Relaxed structures: amorphous Hf50Y50 oxynitride with 46% N

A learned potential made each cell by melting and quenching, and DFT then relaxed it at 0 K.

A cell of the glass, with its volume free (Hf20N26O31Y20), relaxed in r2SCAN+rVV10:
97
Lattice="11.1051 0 0 0 11.1051 0 0 0 11.1051" pbc="T T T"
Y 0.526 0.211 0.031
N 1.256 5.214 0.265
O 9.655 6.328 0.293
N 3.034 7.767 0.316
O 7.995 8.546 0.264
O 4.803 1.75 0.482
O 7.077 3.865 0.501
N 4.448 4.921 0.496
N 0.674 2.459 0.585
O 2.526 10.532 0.749
O 7.562 0.834 0.99
Y 5.755 8.258 1.253
O 5.363 10.331 1.31
Y 10.494 4.721 1.492
N 7.065 6.601 1.942
Hf 9.166 7.646 1.894
Y 2.719 5.221 1.982
O 9.413 2.786 2.109
Y 3.846 0.643 2.171
Y 6.117 4.685 2.324
Y 2.036 8.904 2.274
N 0.139 0.091 2.372
Hf 0.314 2.041 2.615
Hf 7.765 1.657 2.788
N 11.006 8.311 2.758
O 0.951 4.495 3.189
O 2.264 1.969 3.32
N 9.456 5.972 3.33
O 2.469 6.925 3.285
N 8.292 8.928 3.315
O 5.779 1.078 3.472
O 4.15 4.364 3.525
Hf 10.156 10.015 3.618
O 7.191 3.302 3.767
N 3.048 10.345 3.842
Hf 7.162 7.204 4.007
N 5.374 8.307 4.025
N 8.615 0.47 4.161
Y 0.385 6.691 4.234
Y 6.683 10.229 4.336
N 10.941 2.452 4.79
Y 9.072 4.318 4.756
Y 4.136 6.405 4.801
Y 5.098 2.693 4.85
N 6.262 5.542 4.946
Hf 1.859 0.568 4.969
Hf 1.536 3.701 5.091
Hf 3.913 9.421 5.502
N 11.078 10.669 5.456
Hf 9.752 1.104 5.706
N 2.835 2.334 6.032
O 7.734 7.654 5.952
O 2.796 7.823 5.96
N 0.205 4.996 6.064
O 2.808 5.165 6.075
O 0.265 7.804 6.215
N 5.748 10.296 6.456
N 2.647 10.641 6.534
N 8.46 4.825 6.891
Hf 6.727 6.105 6.875
N 5.627 2.357 7.038
N 8.438 1.645 7.176
Hf 1.647 6.527 7.238
O 5.014 7.093 7.202
Y 9.475 7.466 7.242
Y 0.841 9.684 7.406
Hf 6.731 0.664 7.646
Y 3.979 4.05 7.588
Hf 10.371 4.468 7.908
Y 3.445 0.917 7.972
Hf 7.391 3.389 8.027
O 9.883 9.305 8.255
Y 5.93 8.742 8.369
N 10.968 6.246 8.51
O 7.677 7.239 8.57
O 0.558 3.171 8.718
O 1.986 8.172 8.738
N 5.906 4.717 8.796
O 2.716 5.498 8.804
O 7.264 10.354 9.24
O 1.722 10.94 9.216
O 3.493 2.856 9.406
O 8.876 3.997 9.434
N 4.591 10.421 9.422
N 6.728 1.906 9.568
Hf 9.082 9.671 10.033
Hf 2.937 9.533 10.125
O 9.655 0.428 10.277
Hf 1.67 3.559 10.262
Hf 3.937 6.329 10.253
O 5.621 7.421 10.273
Y 0.576 7.104 10.407
Hf 5.383 3.364 10.471
Y 7.575 6.066 10.455
Hf 6.003 0.282 10.778
Y 8.705 2.291 10.822
O 10.846 9.123 10.964

A cell of the glass, with its volume free (Hf20N26O31Y20), relaxed in r2SCAN+rVV10:
97
Lattice="11.1639 0 0 0 11.1639 0 0 0 11.1639" pbc="T T T"
N 0.9 6.098 0.115
O 10.743 2.991 0.257
O 9.417 8.438 0.49
N 0.968 8.913 0.581
O 6.864 7.46 0.79
O 5.351 2.073 0.901
N 8.362 0.612 0.988
Y 8.892 3.889 0.959
O 3.315 4.206 1.014
Y 1.527 2.515 1.296
O 6.811 4.453 1.299
O 5.723 10.142 1.315
Hf 11.119 7.254 1.367
O 2.393 0.395 1.473
N 9.245 6.022 1.701
Y 4.804 8.13 1.674
Hf 0.481 10.541 1.92
Y 7.844 9.45 1.963
Hf 5.02 3.703 2.121
Hf 7.165 6.184 2.399
Y 5.525 0.777 2.744
N 0.191 1.285 2.779
O 9.859 10.06 2.825
Hf 9.026 0.981 2.895
N 5.03 5.718 2.868
Y 2.415 5.148 2.965
O 8.963 3.036 3.056
N 0.934 6.846 3.12
N 3.329 2.657 3.23
O 0.62 4 3.22
N 6.881 8.033 3.552
N 1.395 10.006 3.616
O 5.966 2.762 3.716
Hf 2.411 0.791 3.786
Y 10.249 5.564 3.828
N 7.306 11.092 3.782
N 3.924 8.128 3.863
O 7.99 5.65 4.24
O 4.201 0.077 4.296
Hf 1.937 8.206 4.279
Hf 11.123 2.407 4.542
Y 7.627 3.591 4.884
Hf 4.871 6.288 4.861
O 9.955 7.604 4.908
Y 5.334 9.443 4.915
Y 10.545 9.984 4.96
N 9.641 1.028 5.076
O 2.921 5.718 5.271
Hf 7.948 7.569 5.29
N 1.607 1.61 5.489
Y 4.269 2.843 5.453
O 10.099 3.996 5.457
Y 7.771 0.341 5.877
N 5.623 4.628 5.865
N 1.009 8.775 6.09
N 6.065 7.333 6.352
N 8.461 9.386 6.443
N 5.8 1.405 6.718
O 8.685 6.234 6.891
N 4.331 9.587 6.894
N 7.867 3.707 7.171
Y 10.623 7.415 7.179
O 3.082 3.495 7.402
Hf 9.843 4.2 7.428
Hf 2.441 5.468 7.373
Hf 6.77 5.536 7.398
Hf 2.356 9.28 7.472
N 0.444 5.487 7.686
Y 1.613 1.882 7.829
Hf 4.751 0.12 7.955
N 2.998 7.365 8.08
Hf 6.507 2.688 8.273
N 10.737 2.678 8.382
Y 5.054 8.074 8.419
Hf 8.038 9.148 8.401
N 2.711 11.137 8.485
O 5.717 4.469 8.854
O 6.178 10.119 9.005
O 7.005 7.217 9.076
N 9.536 7.942 9.103
O 1.07 8.825 9.112
O 9.13 10.569 9.288
O 5.002 1.634 9.402
O 2.657 5.266 9.468
O 7.723 1.985 9.642
Y 0.514 4.362 9.926
O 9.182 5.058 10
Y 9.807 1.43 10.079
Y 3.924 3.564 10.099
Hf 2.14 7.267 10.103
O 2.026 2.554 10.173
Hf 10.583 9.356 10.24
Hf 8.465 6.833 10.544
Y 2.399 10.586 10.664
O 0.248 0.059 10.781
O 3.713 8.316 10.808
Y 6.508 0.6 10.87

A cell of the glass, with its volume free (Hf20N27O31Y21), relaxed in r2SCAN+rVV10:
99
Lattice="11.3055 0 0 0 11.3055 0 0 0 11.3055" pbc="T T T"
N 7.867 3.6 0.169
Y 4.555 4.315 0.314
O 3.956 7.861 0.285
Y 2.09 6.659 0.45
N 0.295 1.567 0.6
Y 4.452 9.943 0.615
N 6.694 9.419 0.796
N 9.09 11.211 0.792
N 0.742 4.73 1.071
Y 6.859 7.229 1.256
O 0.358 7.591 1.287
N 2.994 2.747 1.369
O 8.917 6.517 1.496
Y 1.972 0.59 1.877
O 0.269 10.428 1.935
Hf 7.54 3.198 2.139
O 3.322 5.67 2.09
O 4.055 0.215 2.154
O 9.695 2.701 2.24
Hf 10.266 0.723 2.298
N 5.654 4.015 2.291
Hf 7.585 10.588 2.301
Y 10.33 4.977 2.447
N 6.647 1.387 2.498
Hf 2.076 4.178 2.621
Hf 4.635 2.135 2.795
Y 10.737 8.608 2.921
O 8.582 8.85 3.23
N 6.095 7.058 3.272
O 8.492 4.332 3.695
Hf 4.824 5.396 3.657
N 8.958 0.304 3.826
O 0.521 1.156 3.798
O 6.336 10.148 3.977
N 3.457 3.665 4.098
O 10.327 6.672 4.054
N 0.57 4.288 4.225
Y 8.069 6.426 4.253
O 4.783 1.362 4.704
Y 10.047 2.537 4.731
Y 6.927 0.928 4.776
Hf 5.596 8.433 4.754
O 11.031 9.615 4.888
O 2.437 10.326 5.05
N 4.047 6.988 5.183
N 6.066 4.922 5.313
Y 8.868 9.677 5.386
Hf 0.641 11.295 5.485
Hf 2.127 3.45 5.664
Hf 11.101 5.724 5.697
Hf 3.726 0.314 5.948
O 8.083 2.45 5.86
O 7.188 7.896 5.854
Y 2.64 8.417 6.342
O 4.658 9.666 6.327
N 2.087 1.543 6.403
N 9.082 5.509 6.439
N 10.628 1.187 6.512
O 7.535 11.028 6.518
Hf 7.486 4.226 6.561
Hf 4.715 5.737 6.703
N 0.869 6.999 6.868
N 0.393 4.07 7.036
N 3.416 4.217 7.152
N 9.509 8.615 7.366
Y 8.724 1.138 7.744
N 4.529 0.819 7.805
Hf 8.128 7.264 7.764
O 6.411 5.629 7.937
N 1.369 9.866 7.885
O 3.664 7.009 8.045
Y 6.026 10.432 8.033
Hf 0.521 2.074 8.094
Hf 0.018 8.39 8.253
Hf 3.963 2.659 8.449
Hf 9.947 4.589 8.388
Y 1.863 5.508 8.43
N 8.334 3.366 8.45
O 6.901 8.45 8.907
Y 2.838 11 9.143
O 7.497 0.184 9.281
O 10.485 0.842 9.268
N 2.264 2.016 9.355
N 8.874 6.048 9.373
O 5.354 3.458 9.683
N 11.138 3.534 9.67
O 0.778 6.971 9.734
Y 4.985 7.571 9.672
O 4.596 9.81 9.687
Hf 7.2 4.544 9.849
O 10.213 8.931 10.19
O 2.814 4.934 10.395
Y 8.163 9.89 10.449
Y 9.551 2.185 10.873
O 6.016 5.97 10.886
Y 10.259 6.867 11.034
Y 0.043 10.712 10.961
Hf 1.363 3.125 11.098
O 2.298 10.673 11.252

A cell of the glass, with its volume free (Hf20N26O31Y20), relaxed in r2SCAN+rVV10:
97
Lattice="11.0756 0 0 0 11.0756 0 0 0 11.0756" pbc="T T T"
O 2.277 5.795 0.171
Y 4.147 10.329 0.345
Hf 7.161 8.833 0.652
Y 4.146 6.863 0.815
N 1.893 0.292 0.862
N 6.37 10.708 0.865
O 2.896 8.607 1.011
Y 5.047 3.378 1.08
Y 0.873 4.325 1.438
N 9.494 4.323 1.449
N 9.159 9.027 1.463
N 2.777 2.998 1.621
N 0.264 6.801 1.738
N 7.209 2.341 1.894
Hf 9.444 2.275 1.884
Y 1.06 9.314 1.911
Y 8.909 6.515 2.142
N 6.692 7.966 2.439
O 4.675 5.631 2.488
Hf 6.986 0.484 2.581
Hf 1.809 1.361 2.651
N 0.113 2.49 2.918
O 8.924 0.363 3.049
O 5.021 3.138 3.357
O 3.423 0.588 3.615
O 0.774 10.775 3.606
O 1.498 4.909 3.677
Hf 0.701 6.813 3.748
Y 8.487 9.136 3.728
Hf 3.526 4.505 3.8
Y 7.206 3.517 3.933
Hf 5.87 6.771 3.871
O 1.913 8.323 3.873
N 7.468 5.658 4.034
N 9.896 7.519 4.265
N 6.204 0.193 4.437
Hf 4.68 1.61 4.841
O 9.05 2.708 4.797
Y 10.247 0.795 4.881
Y 0.057 3.759 5.128
N 4.296 5.814 5.177
Y 2.378 10.243 5.179
O 3.353 3.228 5.349
O 6.791 8.183 5.252
O 1.05 1.75 5.531
Hf 5.692 9.806 5.739
O 6.135 2.878 5.808
O 9.381 9.949 5.78
O 0.736 6.413 5.907
O 4.046 8.785 5.985
Hf 10.672 8.312 6.151
Y 7.987 6.386 6.291
N 3.821 0.631 6.418
O 9.591 4.786 6.408
Y 2.749 7.088 6.617
Hf 4.975 4.462 6.731
N 1.316 9.148 6.83
Hf 2.37 2.279 7.049
Y 8.172 3.033 7.122
O 9.789 1.516 7.209
O 1.087 3.938 7.335
N 6.841 4.817 7.538
N 9.673 7.329 7.567
O 6.275 10.111 7.557
Y 8.587 10.735 7.847
Hf 10.834 5.471 7.95
N 3.969 3.241 8.039
N 4.372 6.233 8.16
Y 4.884 1.001 8.401
O 7.19 1.369 8.448
O 7.018 7.3 8.356
Y 5.133 8.441 8.565
O 1.484 6.504 8.669
N 1.755 1.321 8.795
Y 1.487 10.129 8.844
O 9.679 3.716 8.854
Hf 10.789 1.878 9.104
N 10.498 10.913 9.056
Y 2.923 4.864 9.291
O 3.804 10.115 9.255
Hf 6.233 5.525 9.376
Hf 8.721 7.553 9.401
N 8.269 9.505 9.873
N 10.258 6.082 9.954
O 7.047 3.731 10.297
O 0.936 3.269 10.468
Y 7.14 1.506 10.632
Hf 8.906 4.573 10.612
N 4.569 1.613 10.682
O 4.721 5.039 10.695
O 5.368 8.27 10.714
O 0.414 9.002 10.686
Hf 2.481 1.894 10.812
N 7.708 6.349 10.816
Hf 0.76 7.022 10.752
Hf 9.821 10.357 10.9
N 9.5 1.441 11.07

A cell of the glass, with its volume free (Hf20N26O31Y20), relaxed in r2SCAN+rVV10:
97
Lattice="11.1547 0 0 0 11.1547 0 0 0 11.1547" pbc="T T T"
Y 3.539 4.365 0.127
Hf 4.262 7.497 0.107
Y 0.92 7.158 0.217
Y 5.69 11.098 0.185
Hf 7.158 6.561 0.322
N 7.986 4.696 0.572
N 10.271 2.502 0.822
O 7.215 1.53 0.852
Hf 2.299 10.075 0.988
O 8.439 7.979 1.149
N 9.362 10.788 1.065
O 4.965 3.081 1.207
N 2.79 6.161 1.335
N 10.933 5.454 1.454
O 0.986 0.339 1.603
O 3.816 0.373 1.605
O 2.129 3.067 1.626
N 5.705 7.142 1.616
O 0.61 8.932 1.619
O 6.502 10.199 2.128
O 3.37 8.883 2.3
Hf 0.377 2.113 2.447
Hf 10.524 10.248 2.566
Y 7.915 0.72 2.731
Hf 1.431 5.082 2.685
Hf 3.815 2.259 2.769
Y 9.17 4.818 2.938
Hf 7.371 8.371 2.897
Y 4.057 6.905 3.199
Y 4.719 10.23 3.343
O 3.659 4.282 3.555
O 8.112 6.59 3.552
N 8.036 2.869 3.654
N 0.117 3.705 3.677
N 8.832 9.662 3.719
N 10.423 0.913 3.788
N 5.368 1.388 4.001
N 5.784 8.264 4.216
N 2.491 1.432 4.322
N 1.288 6.268 4.348
Hf 9.628 2.499 4.883
Hf 6.641 2.612 5.188
N 9.465 4.699 5.34
Y 4.06 4.511 5.646
Hf 0.278 4.745 5.568
O 4.216 10.072 5.563
Hf 3.958 0.892 5.703
Y 7.955 6.239 5.665
Hf 0.993 0.991 5.81
O 6.264 4.6 5.813
Y 0.487 8.032 5.796
O 3.914 6.752 5.874
Y 8.911 10.14 5.856
Hf 5.325 8.441 6.143
N 11.112 10.357 6.212
N 8.17 1.59 6.257
N 0.097 2.769 6.435
O 9.476 7.91 6.431
N 5.143 2.26 6.752
O 6.699 9.85 7.04
N 2.49 0.75 7.236
O 6.547 7.066 7.201
N 0.693 6.084 7.257
O 3.016 4.597 7.533
O 1.762 8.587 7.595
Hf 2.84 6.897 7.695
Y 9.434 2.869 7.981
O 4.31 8.272 8.016
Y 6.754 0.788 8.066
O 8.506 5.075 8.11
Y 6.358 5.055 8.313
Y 9.78 6.88 8.42
Y 3.742 2.367 8.499
Y 0.379 10.32 8.472
Hf 1.203 4.741 8.786
Y 6.43 8.558 8.996
Y 3.447 10.049 8.972
O 4.879 0.654 9.296
N 10.336 0.861 9.254
N 7.722 2.437 9.489
O 10.893 3.504 9.461
O 2.513 6.118 9.613
O 5.162 3.692 9.734
O 10.604 8.703 9.693
O 8.165 7.542 9.838
O 2.271 3.261 9.873
O 10.978 5.872 9.937
N 7.672 10.497 9.921
N 5.61 6.428 10.076
O 1.923 11.037 10.202
N 4.93 9.285 10.536
Hf 8.866 1.055 10.649
Y 0.81 1.741 10.562
O 2.447 8.592 10.727
Hf 9.03 9.242 10.84
Hf 6.643 3.232 11.121
Hf 10 4.41 11.149

A cell of the glass, with its volume free (Hf22N28O32Y20), relaxed in r2SCAN+rVV10:
102
Lattice="11.3737 0 0 0 11.3737 0 0 0 11.3737" pbc="T T T"
N 10.844 3.596 0.346
Y 8.483 9.424 0.266
O 2.67 1.834 0.373
O 4.728 6.989 0.383
Hf 6.735 6.443 0.491
O 10.147 6.472 0.511
O 4.84 11.149 0.48
N 0.283 10.058 0.569
O 2.557 4.734 0.841
Hf 0.165 7.909 0.771
O 8.298 0.233 0.914
O 6.389 1.974 1.502
N 6.743 8.645 1.611
Y 1.319 3.181 1.717
O 9.859 8.784 1.823
Y 4.231 1.422 1.901
Y 9.846 4.919 2.061
N 7.73 5.869 2.142
Y 3.625 6.184 2.207
N 1.503 7.399 2.232
O 10.188 1.201 2.413
Hf 10.769 10.624 2.433
Hf 7.953 1.401 2.766
O 5.107 4.75 2.972
O 8.6 3.394 3.146
Hf 2.296 9.056 3.237
Hf 5.709 9.469 3.163
Y 8.517 7.741 3.291
N 2.707 2.309 3.351
O 0.215 4.188 3.375
N 4.09 8.135 3.541
Hf 7.007 4.697 3.622
N 0.984 10.75 3.648
N 3.994 11.046 3.608
N 6.846 11.274 3.575
N 10.212 6.469 3.993
Hf 0.795 6.298 4.108
O 9.705 9.891 4.146
O 2.788 5.625 4.324
Hf 2.453 0.634 4.517
Y 10.532 2.507 4.558
N 6.243 2.667 4.601
Y 3.95 3.74 4.634
N 7.031 8.904 4.561
O 8.736 1.251 4.748
Hf 5.524 0.729 4.896
N 1.555 8.156 4.905
N 7.632 6.022 5.086
Hf 8.184 10.558 5.345
Hf 3.407 7.37 5.561
Y 0.042 9.757 5.643
O 5.047 6.246 5.717
O 3.86 1.558 5.796
Hf 6.639 7.52 5.98
O 9.296 3.488 6.123
Y 9.614 5.624 6.077
O 0.733 2.51 6.187
Hf 7.531 2.475 6.202
O 0.603 5.608 6.257
O 1.855 10.988 6.31
O 4.437 9.024 6.449
N 6.763 0.492 6.56
O 10.031 11.293 6.647
N 3.537 3.971 6.869
N 7.916 9.202 7.116
Hf 1.611 4.038 7.209
N 6.262 3.376 7.625
N 2.753 7.223 7.648
Hf 4.354 2.155 7.713
Y 5.076 5.404 7.721
Y 0.66 0.874 7.752
N 0.547 9.077 7.771
Hf 2.712 9.525 7.752
Y 5.773 10.042 7.922
O 6.631 6.979 7.967
Hf 0.636 7.133 8.047
O 4.158 0.126 8.058
N 9.919 6.447 8.228
Y 8.8 11.202 8.531
O 2.398 2.256 8.578
Hf 8.45 7.841 8.667
O 1.271 4.809 9.05
O 1.791 10.848 9.103
N 10.694 0.5 9.495
N 3.953 9.166 9.487
Hf 6.691 3.352 9.616
O 4.305 5.159 9.684
N 9.486 9.327 9.653
Hf 0.078 9.926 9.84
N 8.005 1.866 9.961
N 5.067 2.116 9.989
Y 3.14 7.039 9.979
O 6.794 10.517 9.976
Y 3.394 0.314 10.193
Y 10.76 5.277 10.217
N 0.852 7.477 10.192
Y 2.969 3.639 10.354
O 7.366 7.789 10.492
O 7.229 4.959 10.655
Hf 6.613 0.858 11.131
Y 9.95 1.624 11.238
Y 5.383 9.114 11.157
